Relaxed structures: P-6m2 MoP(10-10) on P4/nmm BaHBr(001)

2 cells of MoP(10-10) on 1 of BaHBr(001), with [1-21-3] along [100]; the film is strained by +0.5% and −1.1% in the plane and +0.1% along its normal. The learned potential PET-MAD placed the film on the substrate, for up to three pairs of terminations. DFT then relaxed up to 6 Å on each side of the interface, with the rest of the substrate held and the rest of the film rigid, and the same atoms of each slab alone.

The interface (6 Ba, 6 Br, 6 H, 10 Mo and 10 P atoms), relaxed in r2SCAN+rVV10:
38
Lattice="4.5178 0 0 0 4.5178 0 0 0 48" pbc="T T F"
Br 2.258 0.002 6.836
Ba 0 2.261 8.009
H 0 0 9.421
H 2.254 2.257 9.421
Ba 2.254 0.003 10.838
Br 0 2.259 11.924
Br 2.259 0 14.214
Ba 0 2.259 15.311
H 0 0 16.739
H 2.259 2.259 16.739
Ba 2.259 0 18.166
Br 0 2.259 19.263
Br 2.259 0 21.553
Ba 4.517 2.259 22.637
H 4.516 0 24.031
H 2.257 2.259 24.031
Ba 2.257 0 25.454
Br 4.516 2.259 26.367
P 2.256 0.004 29.167
P 4.514 2.263 29.337
Mo 4.515 0.004 30.294
Mo 2.256 2.263 30.294
P 1.128 1.132 32.109
P 3.384 3.394 32.109
Mo 3.384 1.132 33.046
Mo 1.128 3.394 33.046
P 2.256 0.004 34.9
P 4.515 2.263 34.9
Mo 4.514 0.005 35.838
Mo 2.256 2.264 35.838
P 1.125 1.133 37.701
P 3.384 3.392 37.701
Mo 3.386 1.133 38.631
Mo 1.127 3.391 38.631
P 2.259 0.001 40.531
P 0 2.26 40.531
Mo 0.001 0.001 41.245
Mo 2.26 2.26 41.245

The strained slab of P-6m2 MoP(10-10) alone (10 Mo and 10 P atoms), relaxed in r2SCAN+rVV10:
20
Lattice="4.5178 0 0 0 4.5178 0 0 0 25.6" pbc="T T F"
P 2.25 0.005 6.782
P 4.509 2.264 6.782
Mo 4.51 0.005 7.816
Mo 2.251 2.264 7.816
P 1.121 1.134 9.631
P 3.38 3.393 9.631
Mo 3.38 1.134 10.569
Mo 1.121 3.393 10.569
P 2.251 0.004 12.423
P 4.51 2.263 12.423
Mo 4.509 0.006 13.361
Mo 2.251 2.264 13.361
P 1.12 1.134 15.224
P 3.379 3.392 15.224
Mo 3.381 1.133 16.154
Mo 1.122 3.392 16.154
P 2.254 0.002 18.054
P 4.513 2.261 18.054
Mo 4.513 0.002 18.769
Mo 2.255 2.261 18.769
